Relaxed structures from a DFT study of these cases, among others:
- the reaction ZrBr3* + F* + HBr(g) → ZrBr4* + HF(g) at a top Zr atom (originally bonded to 6 F) on β-ZrF4(100)
- the reaction ZrBr4* → Zr vacancy + ZrBr4(g) at a top Zr atom (originally bonded to 6 F) on β-ZrF4(100)
- the reaction Zr* + 4 F* → Zr vacancy + ZrF4(g) at a top Zr atom (originally bonded to 6 F) on β-ZrF4(100)
- the reaction Zr* + 4 F* + 4 HBr(g) → Zr vacancy + ZrBr4(g) + 4 HF(g) at a top Zr atom (originally bonded to 6 F) on β-ZrF4(100)
- the etch reaction ZrF4(s) + 4 HBr(g) → ZrBr4(g) + 4 HF(g) of bulk ZrF4 (C2/c)
- the reaction ZrBr3* + F* + SiBr4(g) → ZrBr4* + SiFBr3(g) at a top Zr atom (originally bonded to 6 F) on β-ZrF4(100)
- the reaction Zr* + 4 F* + 4 SiBr4(g) → Zr vacancy + ZrBr4(g) + 4 SiFBr3(g) at a top Zr atom (originally bonded to 6 F) on β-ZrF4(100)
- a top Zr atom (originally bonded to 6 F) carrying 3 Br (the surface has 3 F fewer) on β-ZrF4(100)

They can include metastable forms and reference structures, such as a clean host or a free molecule. Learned potentials proposed many of the starting structures, and made any amorphous part.

A slab (Br4F124Zr32), relaxed in r2SCAN+rVV10 with the first 54 atoms held:
160
Lattice="12.5928 0 0 3.1541 12.1914 0 0 0 32.5" pbc="T T F"
F 8.293 0.229 6.013
F 3.203 1.425 6
F 3.574 6.325 6.014
F 11.076 7.521 6
F 10.513 4.226 6.604
F 6.764 6.041 6.618
F 5.794 10.322 6.604
F 14.638 12.137 6.618
F 1.495 4.386 6.896
F 9.369 10.482 6.896
F 5.878 0.895 7.079
F 13.751 6.991 7.079
F 4.005 3.724 7.285
F 11.879 9.819 7.285
Zr 4.113 1.719 7.613
Zr 2.83 5.574 7.57
Zr 11.987 7.815 7.613
Zr 10.704 11.67 7.57
F 10.845 2.102 8.087
F 6.126 8.197 8.088
F 8.74 5.354 8.188
F 4.021 11.45 8.188
F 11.486 5.972 8.32
F 6.767 12.068 8.32
F 4.787 5.819 8.4
F 12.66 11.915 8.4
Zr 11.532 0.152 8.48
Zr 10.416 4.125 8.471
Zr 6.812 6.248 8.48
Zr 5.697 10.221 8.471
F 7.436 0.999 9.049
F 2.662 2.151 9
F 2.717 7.094 9.049
F 10.536 8.247 9.001
F 0.376 1.393 9.327
F 5.309 2.244 9.284
F 8.855 3.015 9.265
F 12.305 3.808 9.312
F 6.688 4.335 9.289
F 8.249 7.488 9.327
F 13.182 8.34 9.285
F 4.135 9.111 9.265
F 7.586 9.904 9.312
F 14.561 10.431 9.289
F 2.225 4.56 9.396
F 10.1 10.656 9.396
F 10.72 0.757 10.428
Zr 7.088 2.545 10.386
Zr 1.327 2.974 10.4
F 10.132 5.055 10.414
F 6.001 6.853 10.428
Zr 2.369 8.641 10.386
Zr 9.201 9.069 10.4
F 5.413 11.15 10.414
F 6.206 0.964 11.438
F 11.001 9.433 11.446
F 1.831 1.19 11.461
F 8.641 1.632 11.493
F 3.09 3.349 11.496
F 5.619 3.494 11.547
F 8.034 4.034 11.471
F 14.081 7.06 11.457
F 9.703 7.295 11.455
F 3.915 7.735 11.504
F 7.546 8.558 11.539
F 3.315 10.144 11.478
F 8.667 10.743 11.526
F 12.283 2.455 11.56
F 13.41 4.642 11.553
F 13.519 9.581 11.564
Zr 9.387 5.376 12.334
F 7.498 6.178 12.338
F 12.214 0.093 12.371
Zr 10.602 1.465 12.368
F 10.303 3.486 12.373
Zr 5.878 7.558 12.363
F 5.565 9.585 12.392
Zr 4.663 11.486 12.355
F 5.092 5.697 12.793
F 11.408 5.696 12.753
F 6.662 11.789 12.772
F 12.984 11.784 12.777
F 10.58 11.298 13.047
F 4.602 1.793 13.134
Zr 12.173 9.917 13.143
Zr 8.686 12.089 13.149
Zr 4.299 3.809 13.177
F 2.698 5.19 13.157
Zr 13.414 5.995 13.177
F 12.503 7.899 13.192
F 9.401 6.696 13.947
F 10.481 8.925 13.899
F 1.47 0.639 14
F 6.886 1.24 14.014
F 9.293 1.802 13.993
F 2.632 2.818 14.03
F 6.241 3.637 14.047
F 13.079 4.058 14.045
F 8.669 4.311 14.039
F 2.2 7.389 14.011
F 4.602 7.935 14.043
F 7.116 7.963 13.994
F 8.383 10.182 14.01
F 11.795 1.882 14.067
F 14.103 9.781 14.133
F 3.948 10.427 14.098
F 4.795 0.23 15.08
Zr 0.945 2.307 15.147
F 4.162 4.535 15.115
F 12.756 6.294 15.119
Zr 8.876 8.367 15.055
F 11.926 10.644 15.057
Zr 7.823 2.744 15.157
Zr 3.107 8.853 15.188
F 8.024 6.818 16.142
F 10.524 7.58 16.108
F 8.154 0.915 16.201
F 2.538 1.459 16.229
F 6.03 2.26 16.245
F 1.877 3.886 16.246
F 3.49 7.025 16.225
F 7.383 9.201 16.209
F 9.702 9.948 16.218
F 12.608 0.715 16.282
F 9.564 3.061 16.284
F 13.964 8.365 16.287
F 12.106 3.16 16.412
F 7.417 4.306 16.438
F 4.819 9.176 16.401
F 2.783 10.41 16.657
Zr 4.449 1.154 17.004
Zr 12.367 7.252 17.045
Zr 11.126 11.198 17.003
F 6.578 11.479 17.032
F 13.213 11.66 16.96
Zr 3.358 5.125 17.063
F 11.283 5.45 17.128
F 5.378 5.566 17.179
F 11.921 9.284 17.311
F 9.264 12.126 17.335
F 4.037 3.164 17.416
F 14.04 6.038 17.394
Zr 6.305 9.633 17.868
Zr 10.844 3.62 17.991
Zr 7.377 5.802 17.962
Zr 14.931 11.903 18.029
F 6.21 7.657 18.266
F 9.042 4.504 18.358
F 8.667 7.038 18.643
F 4.242 0.991 18.866
F 3.392 5.258 18.934
F 12.23 7.229 18.91
F 7.835 9.857 18.931
F 11.105 11.191 18.876
Br 13.033 1.856 19.017
Br 9.729 1.477 19.075
Br 4.636 10.822 19.43
F 6.645 5.038 19.522
F 11.47 4.43 19.561
Br 13.973 10.342 19.735

A slab (Br4F124Zr32), relaxed in r2SCAN+rVV10 with the first 54 atoms held:
160
Lattice="12.5928 0 0 3.1541 12.1914 0 0 0 32.5" pbc="T T F"
F 8.293 0.229 6.013
F 3.203 1.425 6
F 3.574 6.325 6.014
F 11.076 7.521 6
F 10.513 4.226 6.604
F 6.764 6.041 6.618
F 5.794 10.322 6.604
F 14.638 12.137 6.618
F 1.495 4.386 6.896
F 9.369 10.482 6.896
F 5.878 0.895 7.079
F 13.751 6.991 7.079
F 4.005 3.724 7.285
F 11.879 9.819 7.285
Zr 4.113 1.719 7.613
Zr 2.83 5.574 7.57
Zr 11.987 7.815 7.613
Zr 10.704 11.67 7.57
F 10.845 2.102 8.087
F 6.126 8.197 8.088
F 8.74 5.354 8.188
F 4.021 11.45 8.188
F 11.486 5.972 8.32
F 6.767 12.068 8.32
F 4.787 5.819 8.4
F 12.66 11.915 8.4
Zr 11.532 0.152 8.48
Zr 10.416 4.125 8.471
Zr 6.812 6.248 8.48
Zr 5.697 10.221 8.471
F 7.436 0.999 9.049
F 2.662 2.151 9
F 2.717 7.094 9.049
F 10.536 8.247 9.001
F 0.376 1.393 9.327
F 5.309 2.244 9.284
F 8.855 3.015 9.265
F 12.305 3.808 9.312
F 6.688 4.335 9.289
F 8.249 7.488 9.327
F 13.182 8.34 9.285
F 4.135 9.111 9.265
F 7.586 9.904 9.312
F 14.561 10.431 9.289
F 2.225 4.56 9.396
F 10.1 10.656 9.396
F 10.72 0.757 10.428
Zr 7.088 2.545 10.386
Zr 1.327 2.974 10.4
F 10.132 5.055 10.414
F 6.001 6.853 10.428
Zr 2.369 8.641 10.386
Zr 9.201 9.069 10.4
F 5.413 11.15 10.414
F 14.057 7.037 11.414
F 3.305 10.166 11.442
F 6.252 0.975 11.481
F 1.838 1.203 11.455
F 8.661 1.631 11.476
F 3.09 3.377 11.494
F 5.62 3.529 11.517
F 8.043 4.019 11.478
F 9.697 7.28 11.456
F 3.902 7.735 11.517
F 7.557 8.546 11.53
F 10.98 9.421 11.482
F 12.285 2.451 11.577
F 13.418 4.635 11.561
F 13.512 9.55 11.59
F 8.659 10.735 11.551
F 7.49 6.159 12.333
F 5.572 9.573 12.32
Zr 4.66 11.484 12.32
F 12.211 0.102 12.384
Zr 10.588 1.453 12.371
F 10.306 3.475 12.407
Zr 9.384 5.367 12.357
Zr 5.891 7.561 12.36
F 6.649 11.775 12.732
F 5.09 5.704 12.814
F 11.415 5.69 12.772
F 12.975 11.773 12.763
F 10.574 11.3 13.043
F 4.62 1.797 13.068
Zr 13.427 6.032 13.143
Zr 4.329 3.811 13.158
F 2.689 5.188 13.222
F 12.466 7.899 13.197
Zr 12.144 9.929 13.196
Zr 8.654 12.072 13.181
F 2.237 7.492 13.861
F 1.471 0.644 13.984
F 9.22 1.747 13.975
F 2.654 2.804 13.985
F 6.283 3.545 14.008
F 13.028 4.058 14.023
F 9.393 6.69 13.954
F 7.16 7.97 13.959
F 10.469 8.944 13.992
F 3.974 10.378 13.982
F 11.766 1.87 14.117
F 8.652 4.283 14.06
F 4.667 7.96 14.066
F 14.054 9.807 14.128
F 8.408 10.244 14.124
F 6.82 1.097 14.208
F 4.507 0.31 15.019
Zr 0.976 2.353 15.043
F 4.218 4.442 15.106
F 12.924 6.338 15.115
Zr 8.844 8.33 15.137
Zr 3.107 8.872 15.139
F 11.893 10.7 15.15
Zr 7.805 2.677 15.199
F 1.843 3.997 16.13
F 3.456 6.951 16.058
F 10.588 7.441 16.091
F 9.65 3.049 16.171
F 8.071 6.745 16.19
F 7.245 9.125 16.168
F 2.362 1.485 16.291
F 5.95 2.264 16.258
F 14.034 8.456 16.29
F 8.184 0.953 16.401
F 9.664 9.741 16.383
Br 15.404 11.654 16.364
F 7.467 4.214 16.511
F 12.318 2.704 16.626
F 4.576 9.198 16.554
F 11.518 5.25 16.95
Zr 4.349 1.14 16.983
Zr 3.367 5.132 17.033
Zr 12.413 7.245 17.043
F 9.146 12.047 17.022
F 5.393 5.519 17.104
Zr 11.012 11.143 17.124
F 6.42 11.51 17.202
F 3.908 3.14 17.409
F 11.917 9.226 17.362
F 14.098 6.111 17.463
F 12.851 11.594 17.836
Zr 10.844 3.568 17.868
Zr 7.35 5.751 18.001
Zr 6.239 9.608 17.981
F 6.24 7.564 18.219
F 10.621 1.652 18.403
F 9.113 4.406 18.399
F 7.952 9.772 18.736
F 4.508 1.007 18.845
F 8.669 6.893 18.757
F 11.97 7.01 18.841
F 3.476 5.306 18.895
F 10.589 11.032 18.941
Zr 14.53 11.859 19.069
Br 14.752 9.363 19.328
F 11.859 3.948 19.396
Br 0.965 0.827 19.534
F 6.629 4.844 19.481
F 5.187 9.959 19.5
Br 10.1 0.101 21.148
